Relaxed structures from a DFT study of the reaction 2 Bi (top layer) → Bi2(g) + a dimer vacancy (desorption of a group V dimer) at the two atoms of one dimer (bare Bi and bare Bi) on clean Si(001)-2×1, strained by +3.0% in its plane

They can include metastable forms and reference structures, such as a clean host or a free molecule. Learned potentials proposed many of the starting structures, and made any amorphous part.

A slab (Bi2H32Si110), relaxed in r2SCAN+rVV10 with the first 64 atoms held:
144
Lattice="15.836 0 0 0 15.836 0 0 0 22.5" pbc="T T F"
H 1.98 0.826 6
H 5.939 0.826 6
H 9.898 0.826 6
H 13.857 0.826 6
H 1.98 3.134 6
H 5.939 3.134 6
H 9.898 3.134 6
H 13.857 3.134 6
H 1.98 4.785 6
H 5.939 4.785 6
H 9.898 4.785 6
H 13.857 4.785 6
H 1.98 7.093 6
H 5.939 7.093 6
H 9.898 7.093 6
H 13.857 7.093 6
H 1.98 8.743 6
H 5.939 8.743 6
H 9.898 8.743 6
H 13.857 8.743 6
H 1.98 11.052 6
H 5.939 11.052 6
H 9.898 11.052 6
H 13.857 11.052 6
H 1.98 12.703 6
H 5.939 12.703 6
H 9.898 12.703 6
H 13.857 12.703 6
H 1.98 15.011 6
H 5.939 15.011 6
H 9.898 15.011 6
H 13.857 15.011 6
Si 1.98 1.98 6.943
Si 5.939 1.98 6.943
Si 9.898 1.98 6.943
Si 13.857 1.98 6.943
Si 1.98 5.939 6.943
Si 5.939 5.939 6.943
Si 9.898 5.939 6.943
Si 13.857 5.939 6.943
Si 1.98 9.898 6.943
Si 5.939 9.898 6.943
Si 9.898 9.898 6.943
Si 13.857 9.898 6.943
Si 1.98 13.857 6.943
Si 5.939 13.857 6.943
Si 9.898 13.857 6.943
Si 13.857 13.857 6.943
Si 0 1.98 8.273
Si 3.959 1.98 8.273
Si 7.918 1.98 8.273
Si 11.877 1.98 8.273
Si 0 5.939 8.273
Si 3.959 5.939 8.273
Si 7.918 5.939 8.273
Si 11.877 5.939 8.273
Si 0 9.898 8.273
Si 3.959 9.898 8.273
Si 7.918 9.898 8.273
Si 11.877 9.898 8.273
Si 0 13.857 8.273
Si 3.959 13.857 8.273
Si 7.918 13.857 8.273
Si 11.877 13.857 8.273
Si 3.969 0 9.601
Si 7.851 0 9.592
Si 11.89 0 9.599
Si 15.778 0 9.592
Si 4.016 3.955 9.591
Si 7.909 3.959 9.608
Si 11.927 3.961 9.608
Si 15.823 3.956 9.598
Si 3.975 7.918 9.604
Si 7.867 7.918 9.602
Si 11.9 7.918 9.6
Si 15.776 7.918 9.598
Si 4.015 11.881 9.591
Si 7.909 11.877 9.608
Si 11.927 11.875 9.608
Si 15.823 11.88 9.598
Si 1.943 0 10.821
Si 9.857 0 10.807
Si 2.013 3.956 10.819
Si 1.947 7.918 10.821
Si 9.881 7.918 10.825
Si 2.013 11.88 10.819
Si 9.924 3.979 10.856
Si 9.924 11.857 10.856
Si 5.906 0 11.032
Si 13.835 0 11.024
Si 5.959 3.946 11.021
Si 13.887 3.954 11.028
Si 5.918 7.918 11.036
Si 13.835 7.918 11.04
Si 5.958 11.89 11.022
Si 13.887 11.882 11.029
Si 1.98 1.979 12.105
Si 9.889 1.971 12.107
Si 1.98 5.936 12.103
Si 9.923 5.973 12.14
Si 1.98 9.899 12.102
Si 9.923 9.863 12.14
Si 1.98 13.857 12.106
Si 9.889 13.865 12.108
Si 5.937 1.974 12.422
Si 13.866 1.97 12.412
Si 5.924 5.919 12.402
Si 13.86 5.925 12.415
Si 5.924 9.917 12.402
Si 13.86 9.91 12.415
Si 5.937 13.862 12.422
Si 13.866 13.865 12.413
Si 8.039 1.838 13.635
Si 0.132 1.875 13.625
Si 11.76 2.038 13.611
Si 3.829 2.076 13.624
Si 3.827 5.831 13.622
Si 11.759 5.84 13.61
Si 8.034 5.926 13.587
Si 0.128 6.032 13.617
Si 0.129 9.803 13.616
Si 8.033 9.909 13.587
Si 3.827 10.005 13.622
Si 11.759 9.994 13.61
Si 3.829 13.759 13.625
Si 11.76 13.799 13.612
Si 0.132 13.96 13.626
Si 8.038 13.998 13.635
Si 2.947 -0.001 14.336
Si 10.849 0 14.342
Si 8.948 3.887 14.302
Si 1.009 3.955 14.333
Si 2.956 7.918 14.327
Si 1.011 11.881 14.333
Si 8.947 11.949 14.302
Si 11.17 3.933 14.909
Si 11.169 11.903 14.907
Si 0.723 0 14.993
Si 8.617 0 15.05
Si 3.234 3.954 14.987
Si 0.73 7.918 14.967
Si 3.235 11.881 14.988
Bi 11.506 7.918 15.334
Bi 8.438 7.917 15.391

A slab (H32Si110), relaxed in r2SCAN+rVV10 with the first 64 atoms held:
142
Lattice="15.836 0 0 0 15.836 0 0 0 22.5" pbc="T T F"
H 1.98 0.826 6
H 5.939 0.826 6
H 9.898 0.826 6
H 13.857 0.826 6
H 1.98 3.134 6
H 5.939 3.134 6
H 9.898 3.134 6
H 13.857 3.134 6
H 1.98 4.785 6
H 5.939 4.785 6
H 9.898 4.785 6
H 13.857 4.785 6
H 1.98 7.093 6
H 5.939 7.093 6
H 9.898 7.093 6
H 13.857 7.093 6
H 1.98 8.743 6
H 5.939 8.743 6
H 9.898 8.743 6
H 13.857 8.743 6
H 1.98 11.052 6
H 5.939 11.052 6
H 9.898 11.052 6
H 13.857 11.052 6
H 1.98 12.703 6
H 5.939 12.703 6
H 9.898 12.703 6
H 13.857 12.703 6
H 1.98 15.011 6
H 5.939 15.011 6
H 9.898 15.011 6
H 13.857 15.011 6
Si 1.98 1.98 6.943
Si 5.939 1.98 6.943
Si 9.898 1.98 6.943
Si 13.857 1.98 6.943
Si 1.98 5.939 6.943
Si 5.939 5.939 6.943
Si 9.898 5.939 6.943
Si 13.857 5.939 6.943
Si 1.98 9.898 6.943
Si 5.939 9.898 6.943
Si 9.898 9.898 6.943
Si 13.857 9.898 6.943
Si 1.98 13.857 6.943
Si 5.939 13.857 6.943
Si 9.898 13.857 6.943
Si 13.857 13.857 6.943
Si 0 1.98 8.273
Si 3.959 1.98 8.273
Si 7.918 1.98 8.273
Si 11.877 1.98 8.273
Si 0 5.939 8.273
Si 3.959 5.939 8.273
Si 7.918 5.939 8.273
Si 11.877 5.939 8.273
Si 0 9.898 8.273
Si 3.959 9.898 8.273
Si 7.918 9.898 8.273
Si 11.877 9.898 8.273
Si 0 13.857 8.273
Si 3.959 13.857 8.273
Si 7.918 13.857 8.273
Si 11.877 13.857 8.273
Si 7.892 0 9.611
Si 11.904 0 9.61
Si 3.984 3.957 9.591
Si 7.893 3.964 9.605
Si 11.902 3.964 9.604
Si 15.812 3.957 9.591
Si 3.982 7.917 9.591
Si 7.887 7.914 9.608
Si 11.908 7.914 9.608
Si 15.813 7.917 9.591
Si 3.983 11.885 9.591
Si 7.899 11.873 9.611
Si 11.895 11.873 9.611
Si 15.81 11.885 9.592
Si 3.984 15.833 9.594
Si 15.813 15.833 9.594
Si 1.98 3.968 10.834
Si 1.979 7.909 10.835
Si 1.979 11.891 10.835
Si 1.98 15.826 10.839
Si 9.898 4.029 10.857
Si 9.898 7.89 10.856
Si 9.897 11.807 10.886
Si 9.899 15.824 10.878
Si 13.866 -0.001 11.011
Si 5.929 3.964 11.003
Si 13.866 3.964 11.003
Si 5.921 7.914 11.006
Si 13.875 7.917 11.005
Si 5.931 11.887 11.004
Si 13.863 11.885 11.005
Si 5.929 15.834 11.013
Si 1.981 1.981 12.087
Si 9.898 2.032 12.13
Si 1.979 5.938 12.133
Si 1.978 9.9 12.084
Si 1.98 13.857 12.137
Si 9.896 5.968 12.227
Si 9.903 9.806 12.192
Si 9.898 13.804 12.176
Si 5.915 1.981 12.378
Si 13.881 1.981 12.378
Si 5.934 5.932 12.38
Si 13.865 5.933 12.377
Si 5.908 9.909 12.363
Si 13.879 9.909 12.366
Si 5.926 13.861 12.402
Si 13.87 13.862 12.4
Si 0.133 1.982 13.574
Si 3.827 1.982 13.576
Si 7.987 1.974 13.607
Si 11.809 1.969 13.609
Si 0.103 5.941 13.598
Si 3.856 5.942 13.597
Si 11.836 6.119 13.641
Si 11.826 9.845 13.582
Si 0.126 9.902 13.563
Si 3.829 9.903 13.565
Si 7.969 9.885 13.556
Si 0.113 13.863 13.619
Si 3.846 13.861 13.621
Si 7.961 6.133 13.651
Si 7.989 13.891 13.654
Si 11.808 13.892 13.655
Si 8.727 4.081 14.254
Si 11.071 4.074 14.264
Si 8.736 11.838 14.428
Si 11.052 11.825 14.383
Si 0.826 0.011 14.647
Si 0.823 3.962 14.638
Si 3.134 3.963 14.634
Si 0.82 7.925 14.628
Si 3.128 7.925 14.618
Si 0.823 11.873 14.639
Si 3.134 11.873 14.645
Si 3.137 0.01 14.656
Si 8.74 0.03 14.692
Si 11.058 0.028 14.7
